Relaxed structures from a DFT study of these cases:
- Mg on Ga's site with added H near the interface of amorphous SiO2 on amorphous InGaZnO4 (model 2)
- Mg on Ga's site near the interface of amorphous SiO2 on amorphous InGaZnO4 (model 2)

They can include metastable forms and reference structures, such as a clean host or a free molecule. Learned potentials proposed many of the starting structures, and made any amorphous part.

A periodic cell (Ga19In20MgO150Si35Zn20, charge +1), relaxed in HSE06:
245
Lattice="11 0 0 0 11 0 0 0 26.7144" pbc="T T T"
In 8.265 5.585 0.012
O 1.33 6.944 0.044
O 6.9 1.299 0.125
O 3.528 9.1 0.111
In 10.98 9.06 0.075
Zn 8.914 1.056 0.182
O 7.17 3.816 0.521
Zn 10.585 3.381 0.57
O 6.742 6.845 0.706
O 6.822 9.387 0.949
Zn 5.843 0.02 1.016
O 9.713 10.514 0.995
Ga 2.513 10.536 1.083
Zn 2.752 7.633 1.262
O 9.893 7.805 1.357
Zn 2.216 2.641 1.633
O 9.394 2.321 1.72
Zn 0.019 6.248 1.697
O 4.17 0.024 1.845
O 4.037 6.33 1.752
O 1.475 9.156 1.804
O 0.82 4.131 1.939
O 9.059 5.314 2.005
O 1.539 0.89 2.059
In 8.581 9.162 2.267
Zn 10.449 0.764 2.438
In 7.899 3.463 2.613
In 5.824 6.714 2.588
O 3.397 3.385 2.882
O 1.458 6.755 2.968
In 2.955 5.34 3.269
O 6.564 2.046 3.357
O 7.521 7.688 3.463
Ga 4.46 10.283 3.541
O 8.873 10.805 3.537
O 6.831 5.142 3.629
Ga 1.507 8.503 3.638
Ga 8.656 6.046 3.744
O 3.42 8.79 3.782
O 6.258 10.221 3.804
Zn 4.729 2.422 3.855
In 0.171 3.656 3.858
Zn 1.812 0.688 4.047
O 0.17 1.666 4.252
Ga 7.301 0.681 4.389
O 9.229 4.085 4.359
O 4.489 6.36 4.448
O 3.703 0.691 4.505
O 10.025 6.818 4.628
O 0.813 9.971 4.572
Zn 10.008 0.119 5.147
O 1.649 4.621 5.11
Zn 6.853 8.71 5.136
Ga 5.8 5.231 5.287
O 4.59 3.72 5.396
Ga 3.679 7.793 5.486
O 8.537 1.364 5.635
O 1.733 7.824 5.61
O 4.971 9.099 6.012
Ga 2.901 3.683 6.138
O 6.059 1.005 6.232
In 0.207 6.351 6.21
O 6.613 6.773 6.222
O 8.213 9.622 6.181
O 7.061 4.273 6.332
In 8.957 3.277 6.359
Ga 1.051 9.492 6.447
In 4.213 0.159 6.523
O 2.474 1.959 6.677
O 10.964 10.992 6.874
Zn 6.013 2.775 7.074
O 3.901 6.796 7.066
O 9.47 5.331 7.231
Zn 7.736 0.434 7.306
O 2.607 10.062 7.3
Ga 0.784 1.507 7.426
O 10.772 3.013 7.369
Ga 7.638 5.764 7.434
Zn 5.52 7.809 7.531
O 10.778 8.365 7.52
Ga 8.93 8.852 7.643
O 3.42 4.141 7.959
O 1.169 5.765 8.011
O 7.822 2.343 8.097
O 4.856 3.98 8.146
Ga 2.897 6.286 8.477
O 8.044 7.451 8.472
Zn 10.803 4.536 8.634
O 4.403 0.761 8.682
Zn 3.089 2.291 8.823
O 8.268 10.158 8.844
O 5.32 8.781 9.133
O 1.359 1.491 9.198
O 7.196 5.108 9.159
In 3.487 9.765 9.186
O 2.283 7.967 9.32
Ga 0.447 8.141 9.316
Ga 8.268 2.978 9.76
O 4.047 5.973 9.9
Ga 8.624 6.186 9.874
Mg 5.433 4.501 10.08
O 9.474 4.45 10.198
O 10.246 7.146 10.236
O 0.261 9.797 10.167
Zn 9.553 10.763 10.186
In 6.984 8.926 10.321
O 9.569 1.704 10.363
O 3.897 3.008 10.543
In 5.122 1.29 10.616
Ga 0.351 2.074 10.611
O 6.712 2.787 10.78
O 0.988 3.798 10.93
O 3.468 10.704 11.091
Ga 3.777 7.054 11.331
O 7.811 7.092 11.276
O 6.118 10.662 11.353
Ga 2.716 3.946 11.594
O 8.606 9.678 11.623
In 1.503 10.211 11.753
Zn 10.533 4.729 11.952
O 0.838 1.167 12.133
O 5.294 7.927 12.062
O 2.651 8.31 12.158
O 2.832 5.708 12.268
In 9.644 7.967 12.302
O 5.459 4.873 12.355
Zn 6.758 3.461 12.705
In 4.287 9.643 12.83
O 10.754 6.356 12.879
In 7.448 10.977 12.864
In 6.73 6.455 12.951
Zn 1.5 6.966 13.225
O 2.83 3.332 13.319
O 0.299 9.138 13.276
O 6.243 1.796 13.481
O 8.104 4.712 13.516
O 10.368 3.474 13.618
O 2.478 10.471 13.795
O 8.999 0.562 13.933
In 1.06 2.237 13.861
O 8.169 7.703 13.946
In 3.864 5.041 14.043
O 5.655 10.5 14.175
Si 1.162 9.835 14.487
Si 9.188 4.078 14.58
O 5.444 6.359 14.619
Si 5.64 1.03 14.795
O 2.444 6.467 14.968
O 0.263 0.06 15.076
O 4.197 1.573 15.24
Si 9.634 10.95 15.258
O 8.315 3.002 15.426
Si 8.22 8.141 15.51
O 9.132 9.456 15.552
O 1.72 2.607 15.689
O 4.093 8.334 15.736
O 1.471 8.796 15.666
O 9.868 4.986 15.756
Si 5.383 7.364 15.896
Si 2.605 7.703 16.012
O 6.673 8.304 15.994
O 6.655 1.116 16.051
Si 3.232 2.522 16.128
O 4.004 4.05 16.112
Si 8.032 1.847 16.513
O 9.268 0.821 16.55
O 8.841 7.146 16.582
Si 9.457 5.771 17.117
O 5.148 6.321 17.114
Si 4.721 4.797 17.431
O 3.202 2.014 17.641
O 2.522 7.418 17.585
O 6.001 3.938 17.808
O 7.969 2.377 18.025
O 8.365 4.983 17.998
O 10.648 6.139 18.14
O 0.804 0.784 18.367
Si 7.435 3.796 18.543
O 3.695 4.776 18.649
Si 2.071 1.769 18.761
Si 2.606 7.87 19.138
O 9.922 9.769 19.203
O 1.437 3.16 19.275
O 3.014 9.415 19.35
Si 10.909 0.045 19.515
Si 10.907 6.524 19.701
O 1.184 7.496 19.779
O 2.965 1.036 19.897
O 3.698 7.019 19.95
O 7.341 3.79 20.141
Si 3.826 5.432 20.133
O 9.973 1.126 20.299
O 9.739 7.42 20.391
Si 2.615 10.558 20.438
O 0.146 5.126 20.501
Si 9.345 8.982 20.546
O 1.019 10.496 20.57
Si 1.287 3.982 20.657
O 5.268 5.221 20.752
O 7.758 9.027 20.918
O 2.672 4.747 21.017
Si 6.491 4.403 21.373
Si 9.422 0.58 21.729
O 7.803 0.509 21.833
O 1.023 2.873 21.801
O 9.871 9.978 21.774
O 3.272 10.395 21.874
O 7.383 5.429 22.204
Si 7.307 9.979 22.18
O 5.867 3.215 22.264
O 5.723 9.804 22.302
O 10.034 1.52 22.884
Si 4.442 10.522 22.951
Si 0.454 2.249 23.161
O 4.885 1.022 23.334
O 9.632 4.974 23.411
O 8.817 7.373 23.353
Si 8.264 5.853 23.479
Si 5.298 2.548 23.593
O 7.928 9.726 23.669
O 1.345 1.173 24.002
O 3.929 3.253 24.164
O 0.448 3.438 24.245
O 3.891 9.809 24.283
O 0.947 5.957 24.374
Si 8.903 8.631 24.366
Si 10.768 4.857 24.518
O 6.429 2.728 24.75
O 7.501 5.597 24.848
O 10.351 9.091 24.842
O 3.193 7.296 24.912
Si 4.006 8.63 25.362
Si 2.078 6.272 25.482
O 5.586 8.301 25.478
Si 1.14 1.211 25.618
Si 3.444 3.409 25.688
O 8.178 8.175 25.772
O 2.807 4.865 25.933
O 10.707 1.74 26.147
O 10.183 4.864 26.056
O 2.303 2.312 26.226
O 1.49 10.762 26.239
Si 6.309 2.76 26.366
Si 6.77 8.207 26.539
O 4.707 3.016 26.657

A periodic cell (Ga19In20MgO150Si35Zn20, net moment 1 μB), relaxed in HSE06:
245
Lattice="11 0 0 0 11 0 0 0 26.7144" pbc="T T T"
O 6.927 1.388 0.131
In 8.32 5.669 0.055
In 10.975 9.031 0.094
O 3.516 9.071 0.117
Zn 8.99 1.132 0.209
O 7.201 3.879 0.536
Zn 10.68 3.499 0.629
O 6.705 6.858 0.734
Zn 5.851 0.08 0.933
O 6.795 9.423 0.917
O 9.723 10.545 1.002
Ga 2.522 10.534 1.106
Zn 2.671 7.582 1.226
O 9.76 7.858 1.372
Zn 2.3 2.575 1.728
O 3.964 6.271 1.722
O 4.208 0.021 1.804
O 9.47 2.382 1.752
O 1.453 9.176 1.812
O 0.95 4.07 2.045
O 9.028 5.317 2.064
O 1.607 0.859 2.162
Zn 10.699 6.521 2.338
In 8.481 9.23 2.285
Zn 10.524 0.747 2.443
In 7.878 3.413 2.601
In 5.731 6.652 2.595
O 1.481 6.832 2.935
O 3.482 3.351 2.973
In 2.833 5.272 3.197
O 6.586 2.009 3.406
O 7.452 7.627 3.467
Ga 4.529 10.25 3.477
O 6.739 5.068 3.645
Ga 1.611 8.579 3.64
O 8.885 10.822 3.55
O 3.505 8.749 3.74
Ga 8.483 5.969 3.815
O 6.322 10.172 3.773
In 0.066 3.615 3.857
Zn 4.771 2.378 3.967
O 0.114 1.634 4.239
Zn 1.866 0.801 4.26
Ga 7.32 0.644 4.448
O 9.128 4.045 4.385
O 4.415 6.245 4.439
O 10.07 6.67 4.415
O 3.818 0.617 4.502
O 0.879 9.994 4.613
O 1.548 4.64 5.082
Zn 6.861 8.663 5.139
Zn 10.024 0.088 5.162
Ga 5.731 5.168 5.329
Ga 3.682 7.699 5.482
O 4.586 3.613 5.598
O 1.755 7.775 5.551
O 8.574 1.351 5.687
O 4.996 8.993 5.979
Ga 2.762 3.613 6.115
In 0.209 6.363 6.143
O 8.298 9.552 6.093
O 6.134 0.895 6.218
O 6.607 6.716 6.181
O 2.294 1.822 6.283
In 8.964 3.267 6.407
O 7.022 4.232 6.396
In 4.272 0.013 6.499
Ga 1.048 9.48 6.46
O 10.951 10.973 6.915
Zn 5.994 2.689 7.014
O 9.502 5.335 7.121
O 3.925 6.691 7.068
Zn 7.819 0.418 7.33
O 2.648 9.895 7.256
Ga 0.808 1.505 7.391
O 10.808 3.036 7.392
Ga 7.67 5.776 7.415
Zn 5.518 7.749 7.537
O 10.827 8.325 7.45
Ga 8.991 8.839 7.6
O 2.909 4.081 7.871
O 7.958 2.32 8.174
O 1.05 6.071 8.168
Ga 2.939 5.921 8.39
O 8.122 7.433 8.393
O 4.301 0.681 8.557
Zn 10.861 4.562 8.624
Zn 3.202 2.409 8.802
O 8.337 10.153 8.78
O 5.729 2.899 8.918
O 5.385 8.844 9.043
O 1.53 1.465 9.095
O 7.201 5.208 9.142
Ga 0.616 7.855 9.238
In 3.472 9.73 9.175
O 2.502 7.834 9.541
Ga 8.519 2.776 9.858
O 4.008 5.745 9.885
Ga 8.655 6.188 9.857
O 0.452 9.616 10.049
Zn 9.776 10.599 10.033
Mg 5.561 4.562 10.094
O 9.862 1.546 10.226
O 9.513 4.397 10.181
O 10.276 7.096 10.216
In 6.972 8.936 10.348
In 5.258 1.283 10.393
Ga 0.586 2.048 10.54
O 3.966 2.945 10.579
O 1.093 3.811 10.883
O 3.488 10.683 11.038
Ga 3.66 7.117 11.128
O 7.293 2.231 11.153
O 7.859 7.145 11.231
O 6.102 10.659 11.328
O 8.683 9.752 11.522
Ga 2.836 4.015 11.558
In 1.553 10.147 11.727
O 5.285 7.915 11.837
Zn 10.613 4.715 11.941
O 0.932 1.136 12.079
O 5.731 4.796 12.062
O 2.909 5.759 12.27
In 9.641 7.988 12.268
O 2.705 8.338 12.259
In 7.657 0.464 12.429
In 4.382 9.684 12.741
Zn 6.853 3.44 12.796
O 10.785 6.369 12.832
In 6.679 6.453 12.829
Zn 1.493 7.057 13.203
O 2.822 3.384 13.301
O 0.303 9.122 13.274
O 6.233 1.794 13.53
O 10.426 3.47 13.62
O 8.153 4.721 13.574
In 1.102 2.171 13.823
O 2.443 10.54 13.775
O 8.987 0.636 13.881
O 8.153 7.623 13.864
In 3.628 5.086 14.173
O 5.558 10.453 14.214
O 5.324 6.327 14.487
Si 1.154 9.88 14.466
Si 9.242 4.064 14.596
Si 5.639 0.955 14.789
O 0.21 0.083 15.031
O 2.3 6.5 15.041
Si 9.576 10.953 15.179
O 4.207 1.552 15.266
O 8.37 2.979 15.44
Si 8.202 8.108 15.406
O 9.083 9.444 15.413
O 1.727 2.586 15.659
O 4.066 8.295 15.726
O 1.469 8.886 15.691
O 9.921 4.961 15.79
Si 5.344 7.311 15.798
O 6.653 8.216 15.892
Si 2.558 7.759 16.041
O 6.638 1.105 16.068
Si 3.227 2.474 16.13
O 3.965 4.027 16.135
O 9.22 0.75 16.529
Si 8.022 1.821 16.505
O 8.866 7.158 16.508
O 5.155 6.265 17.023
Si 9.445 5.79 17.099
Si 4.709 4.773 17.427
O 2.499 7.484 17.618
O 3.167 2.002 17.657
O 5.97 3.905 17.844
O 7.986 2.387 18.016
O 8.315 5.014 17.954
O 10.596 6.17 18.171
O 0.77 0.8 18.399
Si 7.433 3.802 18.529
O 3.679 4.816 18.644
Si 2.039 1.785 18.779
Si 2.581 7.906 19.174
O 9.895 9.784 19.246
O 1.415 3.185 19.28
O 2.997 9.445 19.414
Si 10.879 0.062 19.548
Si 10.879 6.548 19.724
O 1.155 7.524 19.805
O 2.928 1.069 19.933
O 3.673 7.043 19.974
O 7.359 3.827 20.136
Si 3.82 5.455 20.132
O 9.948 1.139 20.341
O 9.713 7.436 20.433
O 0.142 5.15 20.52
Si 2.585 10.594 20.486
Si 9.32 8.999 20.589
O 0.989 10.519 20.608
Si 1.281 4.002 20.668
O 5.273 5.248 20.729
O 2.675 4.756 21.019
O 7.731 9.058 20.953
Si 6.493 4.434 21.363
Si 9.421 0.594 21.78
O 1.021 2.887 21.808
O 9.85 9.987 21.821
O 7.803 0.538 21.897
O 3.232 10.451 21.93
O 7.36 5.455 22.228
Si 7.28 10.011 22.216
O 5.854 3.251 22.254
O 5.691 9.879 22.307
O 10.057 1.527 22.926
Si 4.422 10.593 22.986
Si 0.473 2.275 23.186
O 4.858 1.097 23.357
O 9.611 4.971 23.415
O 8.812 7.381 23.376
Si 8.252 5.86 23.506
Si 5.285 2.621 23.604
O 7.874 9.718 23.705
O 1.38 1.223 24.037
O 3.932 3.348 24.179
O 0.465 3.48 24.245
O 0.922 6.002 24.301
O 3.914 9.89 24.337
Si 8.875 8.638 24.392
Si 10.763 4.889 24.513
O 6.43 2.791 24.749
O 3.204 7.348 24.797
O 7.515 5.606 24.889
O 10.306 9.134 24.87
Si 2.049 6.378 25.396
Si 3.998 8.653 25.357
O 5.575 8.297 25.467
Si 1.186 1.279 25.659
Si 3.443 3.52 25.706
O 8.156 8.147 25.791
O 2.763 4.968 25.908
O 10.198 4.901 26.054
O 10.763 1.829 26.191
O 2.347 2.384 26.257
O 1.522 10.827 26.271
Si 6.326 2.849 26.367
Si 6.74 8.205 26.548
O 1.307 7.146 26.604
O 4.73 3.151 26.661

A periodic cell (Ga19In20MgO150Si35Zn20, charge -1), relaxed in HSE06:
245
Lattice="11 0 0 0 11 0 0 0 26.7144" pbc="T T T"
O 6.933 1.403 0.123
In 8.329 5.696 0.072
In 10.975 9.04 0.09
O 3.501 9.063 0.127
Zn 8.992 1.139 0.212
O 7.202 3.9 0.53
Zn 10.68 3.505 0.628
O 6.703 6.879 0.741
O 6.807 9.45 0.913
Zn 5.88 0.121 0.994
O 9.729 10.55 0.99
Ga 2.519 10.54 1.113
Zn 2.654 7.578 1.242
O 9.748 7.854 1.345
O 9.463 2.387 1.738
O 3.965 6.277 1.714
O 4.209 0.022 1.799
Zn 2.305 2.581 1.753
O 1.44 9.185 1.814
O 0.951 4.072 2.025
O 9.035 5.324 2.06
O 1.614 0.865 2.155
In 8.488 9.233 2.29
Zn 10.531 0.751 2.443
Zn 10.696 6.545 2.351
In 7.873 3.416 2.6
In 5.723 6.662 2.608
O 3.517 3.371 2.943
O 1.489 6.847 2.924
In 2.852 5.285 3.218
O 6.572 2 3.362
O 7.455 7.632 3.462
Ga 4.531 10.271 3.479
O 8.9 10.819 3.544
O 6.735 5.067 3.635
Ga 1.611 8.597 3.652
O 3.504 8.775 3.749
O 6.33 10.183 3.75
In 0.065 3.644 3.843
Ga 8.475 5.966 3.817
Zn 4.777 2.408 4.02
O 0.127 1.661 4.204
Zn 1.884 0.845 4.308
Ga 7.315 0.666 4.449
O 9.124 4.056 4.367
O 4.43 6.285 4.431
O 10.06 6.697 4.391
O 3.838 0.629 4.511
O 0.879 10.024 4.613
O 1.528 4.682 5.047
Zn 6.861 8.673 5.124
Zn 10.068 0.126 5.152
Ga 5.723 5.143 5.332
Ga 3.687 7.727 5.49
O 1.75 7.793 5.532
O 8.612 1.352 5.64
O 4.525 3.688 5.558
O 5.038 8.985 5.992
Ga 2.743 3.671 6.122
In 0.204 6.385 6.12
O 8.272 9.573 6.106
O 6.172 0.954 6.168
O 2.308 1.869 6.228
O 6.622 6.684 6.152
In 8.996 3.242 6.396
O 7.022 4.187 6.385
In 4.331 0.023 6.51
Ga 1.057 9.521 6.468
O -0.001 0.034 6.924
O 9.512 5.315 7.056
O 3.906 6.718 7.066
O 2.672 9.89 7.231
Zn 7.838 0.4 7.295
Zn 6.136 2.66 7.254
Ga 0.897 1.546 7.417
O 10.848 3.046 7.376
Ga 7.693 5.737 7.373
O 10.809 8.373 7.421
Zn 5.56 7.692 7.524
Ga 8.977 8.829 7.591
O 2.701 4.231 7.846
O 8.038 2.273 8.134
O 0.964 6.15 8.162
O 8.148 7.388 8.348
Ga 2.878 6.045 8.416
O 4.609 0.315 8.546
Zn 10.878 4.569 8.585
O 8.317 10.123 8.79
O 5.266 2.937 8.895
Zn 3.277 2.78 8.951
O 1.702 1.576 9.08
O 7.212 5.167 9.093
In 3.548 9.614 9.148
Ga 0.57 7.87 9.217
O 5.37 8.523 9.175
O 2.461 7.793 9.495
Ga 8.576 2.749 9.815
Ga 8.632 6.179 9.844
O 3.948 5.706 9.907
Mg 5.557 4.568 10.005
O 0.431 9.623 10.033
Zn 9.768 10.618 10.025
O 9.521 4.404 10.148
O 9.957 1.552 10.164
O 10.235 7.131 10.226
In 5.193 1.292 10.308
In 6.988 8.963 10.335
Ga 0.689 2.033 10.536
O 3.76 2.726 10.889
O 1.073 3.808 10.962
O 3.459 10.598 11.005
O 7.329 2.219 11.1
Ga 3.693 7.06 11.178
O 7.829 7.142 11.217
O 6.066 10.664 11.307
O 8.677 9.766 11.527
Ga 2.785 3.973 11.72
In 1.545 10.121 11.706
Zn 10.578 4.692 11.936
O 5.769 4.801 11.96
O 5.256 7.883 11.951
O 0.919 1.11 12.099
In 9.613 7.973 12.248
O 2.664 8.294 12.219
O 2.928 5.736 12.349
In 7.613 0.475 12.401
Zn 6.834 3.433 12.712
In 4.367 9.687 12.717
O 10.744 6.344 12.836
In 6.654 6.434 12.828
Zn 1.45 7.055 13.173
O 0.289 9.08 13.288
O 6.229 1.817 13.53
O 2.684 3.431 13.49
O 10.368 3.444 13.639
O 8.106 4.715 13.585
O 2.43 10.5 13.772
O 8.917 0.632 13.887
In 1.018 2.135 13.871
O 8.128 7.61 13.867
O 5.528 10.47 14.205
In 3.531 5.123 14.29
O 5.296 6.279 14.522
Si 1.129 9.87 14.46
Si 9.194 4.061 14.603
Si 5.622 0.97 14.774
O 0.163 0.079 14.988
O 2.206 6.541 15.089
Si 9.53 10.946 15.168
O 4.194 1.572 15.265
Si 8.169 8.098 15.404
O 9.045 9.439 15.424
O 8.33 2.992 15.473
O 1.661 2.458 15.741
O 4.037 8.282 15.734
O 1.444 8.944 15.742
O 9.89 4.963 15.79
Si 5.311 7.29 15.808
O 6.62 8.195 15.899
O 6.611 1.098 16.07
Si 3.185 2.442 16.145
Si 2.518 7.796 16.069
O 3.885 4.02 16.189
O 9.198 0.748 16.525
Si 7.992 1.813 16.511
O 8.832 7.157 16.519
O 5.102 6.26 17.05
Si 9.419 5.789 17.098
Si 4.669 4.763 17.455
O 2.48 7.514 17.648
O 3.184 1.978 17.684
O 5.944 3.903 17.845
O 7.95 2.371 18.029
O 8.299 5.004 17.961
O 10.572 6.174 18.171
O 0.765 0.795 18.416
Si 7.407 3.795 18.527
O 3.664 4.809 18.692
Si 2.036 1.782 18.788
Si 2.558 7.914 19.206
O 1.41 3.188 19.279
O 9.887 9.781 19.253
O 2.979 9.45 19.456
Si 10.867 0.062 19.56
Si 10.854 6.546 19.724
O 1.128 7.525 19.825
O 2.908 1.077 19.964
O 3.644 7.046 20.008
O 7.328 3.838 20.135
Si 3.796 5.459 20.171
O 9.927 1.138 20.343
O 9.685 7.433 20.432
O 0.117 5.144 20.513
Si 2.564 10.605 20.519
Si 9.3 8.998 20.591
O 0.968 10.526 20.633
Si 1.258 3.998 20.669
O 5.247 5.262 20.777
O 7.71 9.062 20.95
O 2.643 4.758 21.048
Si 6.479 4.436 21.376
Si 9.399 0.595 21.783
O 0.988 2.874 21.796
O 9.827 9.986 21.823
O 7.781 0.54 21.892
O 3.21 10.469 21.963
O 7.355 5.45 22.239
Si 7.26 10.014 22.216
O 5.85 3.239 22.252
O 5.67 9.881 22.306
O 10.036 1.526 22.93
Si 4.412 10.598 23.007
Si 0.455 2.272 23.187
O 4.864 1.096 23.378
O 9.616 4.991 23.406
O 8.795 7.394 23.367
Si 8.251 5.868 23.512
Si 5.287 2.624 23.613
O 7.859 9.726 23.702
O 1.367 1.222 24.029
O 3.933 3.355 24.174
O 0.458 3.487 24.231
O 0.929 6.005 24.292
Si 8.864 8.648 24.391
O 3.907 9.892 24.352
Si 10.764 4.898 24.51
O 6.437 2.808 24.747
O 3.21 7.349 24.795
O 7.527 5.615 24.899
O 10.299 9.139 24.859
Si 2.051 6.382 25.395
Si 3.995 8.653 25.373
O 5.573 8.309 25.474
Si 1.187 1.28 25.657
Si 3.442 3.523 25.705
O 8.147 8.159 25.785
O 2.762 4.97 25.901
O 10.199 4.908 26.045
O 10.764 1.836 26.178
O 2.35 2.384 26.239
O 1.525 10.828 26.263
Si 6.332 2.865 26.367
O 1.303 7.155 26.592
Si 6.738 8.226 26.558
O 4.733 3.157 26.651

A periodic cell (Ga19In20MgO150Si35Zn20, charge -1), relaxed in HSE06:
245
Lattice="11 0 0 0 11 0 0 0 26.7144" pbc="T T T"
In 0.021 9.001 0.099
O 3.51 9.069 0.139
Zn 9.011 1.114 0.248
O 6.986 1.427 0.188
In 8.382 5.824 0.157
O 7.244 3.944 0.486
Zn 10.649 3.519 0.644
O 6.646 6.966 0.67
O 6.813 9.558 0.911
O 9.771 10.507 1.003
Ga 2.564 10.533 1.157
Zn 2.644 7.589 1.26
O 9.724 7.753 1.264
Zn 6.048 0.308 1.467
Zn 2.247 2.55 1.749
O 9.482 2.384 1.811
O 3.887 6.257 1.778
O 1.473 9.16 1.849
O 4.214 -0.001 1.921
O 0.908 4.041 2.086
O 1.612 0.83 2.21
O 8.958 5.308 2.163
In 8.475 9.168 2.217
Zn 10.541 0.678 2.463
In 7.809 3.405 2.532
Zn 10.556 6.516 2.487
In 5.704 6.607 2.509
O 3.494 3.332 2.906
O 1.385 6.817 2.992
O 6.535 1.812 3.188
In 2.732 5.222 3.208
O 7.404 7.589 3.323
O 6.553 4.901 3.462
O 8.875 10.725 3.527
Ga 4.475 10.17 3.581
Ga 1.621 8.536 3.694
O 6.297 10.118 3.681
In 10.889 3.535 3.823
O 3.5 8.643 3.817
Zn 4.691 2.207 3.9
Ga 8.28 5.943 4.068
O 0.047 1.564 4.221
Ga 7.317 0.562 4.419
Zn 1.847 0.801 4.364
O 8.967 4.02 4.444
O 9.956 6.67 4.465
O 4.292 6.11 4.577
O 3.793 0.504 4.656
O 0.866 9.936 4.657
O 1.414 4.619 5.018
Zn 6.896 8.571 5.028
Ga 5.664 4.941 5.158
Zn 10.004 10.992 5.177
O 4.497 3.452 5.462
O 8.59 1.302 5.641
O 7.013 6.414 5.582
Ga 3.727 7.612 5.594
O 1.777 7.73 5.669
O 5.135 8.841 5.948
Ga 2.709 3.633 6.008
O 8.275 9.543 6.033
O 6.203 0.795 6.058
In 0.172 6.292 6.08
O 2.087 1.922 6.165
In 8.796 3.193 6.442
O 6.782 4.098 6.466
Ga 1.077 9.456 6.502
In 4.462 10.876 6.684
O 10.966 10.936 6.958
Zn 5.884 2.515 7.071
O 9.31 5.291 7.143
Zn 7.77 0.319 7.287
Ga 7.503 5.739 7.276
O 2.689 9.916 7.298
Ga 0.722 1.545 7.35
O 10.609 2.989 7.446
O 4.022 6.933 7.352
O 10.682 8.301 7.401
Ga 8.834 8.731 7.547
O 2.99 4.301 7.686
Zn 5.628 8.043 7.761
O 0.883 5.936 8.056
O 7.524 7.502 8.089
O 4.605 1.581 8.173
O 7.777 2.19 8.183
Ga 2.804 6.036 8.441
O 5.396 9.995 8.534
Zn 10.593 4.576 8.582
Zn 3.119 2.73 8.742
O 8.29 10.027 8.787
O 1.549 1.654 9.002
O 6.959 5.119 9.021
Ga 0.339 7.7 9.114
In 3.478 9.228 9.145
O 2.143 7.682 9.35
Ga 8.448 2.586 9.839
O 9.848 6.966 9.801
Ga 8.326 5.956 9.924
O 5.023 7.882 9.939
Mg 5.406 4.586 10.099
O 3.654 5.532 10.082
Zn 9.632 10.58 10.084
In 4.883 0.987 10.182
O 9.897 1.486 10.166
O 9.315 4.281 10.224
In 6.771 9.025 10.302
O 0.055 9.268 10.425
Ga 0.612 2.064 10.493
O 4.129 2.989 10.47
O 3.175 10.787 10.452
O 1.109 3.816 10.914
O 7.194 2.111 11.114
O 7.738 7.152 11.194
Ga 2.914 4.221 11.407
Ga 4.071 7.094 11.373
O 8.412 9.797 11.528
O 5.747 10.601 11.488
In 1.589 10.122 11.616
Zn 10.584 4.719 11.87
In 9.639 8.065 11.944
O 0.969 1.112 12.019
O 5.836 4.925 11.952
O 2.9 8.482 12.039
O 3 5.906 12.431
O 10.89 6.504 12.391
In 7.396 0.429 12.541
Zn 6.842 3.456 12.616
O 5.363 7.832 12.603
In 6.859 6.416 12.999
O 2.929 3.447 13.145
Zn 1.541 7.186 13.051
In 4.443 9.616 13.098
O 0.523 9.052 13.305
O 8.224 4.713 13.494
O 10.52 3.565 13.593
O 6.265 1.98 13.658
In 1.227 2.283 13.667
O 2.592 10.593 13.732
O 8.967 0.668 13.789
O 8.433 7.582 13.84
In 3.6 5.09 14.24
O 5.778 10.61 14.314
Si 1.287 9.94 14.442
Si 9.309 4.113 14.557
O 5.47 6.012 14.668
O 0.266 0.125 14.896
Si 5.734 1.114 14.91
O 2.271 6.575 15.037
Si 9.623 0.028 15.077
O 4.252 1.579 15.365
O 8.465 3.045 15.425
Si 8.36 8.129 15.352
O 9.103 9.54 15.374
O 1.795 2.689 15.536
O 4.204 8.203 15.617
O 9.943 5.058 15.743
O 1.689 9.059 15.732
Si 5.463 7.179 15.804
O 6.778 8.084 15.779
Si 2.657 7.804 16.016
O 6.71 1.27 16.199
Si 3.234 2.528 16.153
O 3.973 4.066 16.211
O 9.326 0.829 16.452
Si 8.154 1.921 16.528
O 9.057 7.298 16.537
Si 9.502 5.863 17.083
O 5.21 6.306 17.154
Si 4.764 4.79 17.49
O 2.626 7.532 17.597
O 3.083 2.04 17.66
O 6.026 3.897 17.868
O 8.297 5.146 17.895
O 8.177 2.52 18.03
O 10.648 6.122 18.194
O 0.736 0.847 18.411
Si 7.506 3.893 18.532
O 3.739 4.801 18.714
Si 1.997 1.826 18.812
Si 2.636 7.933 19.16
O 9.866 9.823 19.247
O 1.399 3.228 19.333
O 3.052 9.472 19.406
Si 10.871 0.079 19.559
Si 10.919 6.577 19.73
O 1.185 7.57 19.741
O 2.906 1.099 19.938
O 3.682 7.056 20.003
O 7.423 3.941 20.141
Si 3.853 5.473 20.188
O 9.973 1.17 20.367
O 9.746 7.471 20.419
Si 2.599 10.61 20.475
O 0.19 5.215 20.579
Si 9.322 9.024 20.596
O 1.003 10.495 20.571
Si 1.299 4.038 20.73
O 5.307 5.297 20.793
O 7.737 9.069 20.972
O 2.709 4.766 21.072
Si 6.541 4.479 21.4
Si 9.422 0.616 21.794
O 9.868 10.013 21.816
O 7.801 0.559 21.862
O 1.018 2.921 21.859
O 3.251 10.473 21.912
Si 7.283 10.037 22.227
O 5.908 3.262 22.251
O 7.386 5.484 22.299
O 5.697 9.878 22.347
O 10.049 1.544 22.947
Si 4.418 10.612 22.998
Si 0.462 2.292 23.232
O 4.875 1.117 23.325
O 9.656 5.049 23.439
O 8.81 7.451 23.383
Si 5.327 2.63 23.606
Si 8.289 5.921 23.564
O 7.926 9.803 23.7
O 1.372 1.234 24.066
O 3.978 3.361 24.186
O 0.435 3.487 24.293
O 0.985 5.993 24.304
O 3.843 9.935 24.33
Si 8.896 8.705 24.406
Si 10.789 4.926 24.556
O 6.48 2.772 24.742
O 3.255 7.371 24.8
O 10.346 9.152 24.872
O 7.598 5.684 24.965
Si 2.108 6.389 25.398
O 5.588 8.443 25.424
Si 3.996 8.711 25.368
Si 1.213 1.288 25.697
Si 3.493 3.526 25.722
O 8.146 8.273 25.794
O 2.826 4.984 25.913
O 10.23 4.952 26.092
O 10.788 1.83 26.239
O 2.376 2.405 26.261
O 1.565 10.843 26.308
Si 6.387 2.863 26.365
Si 6.721 8.355 26.541
O 1.343 7.161 26.585
O 4.786 3.156 26.654
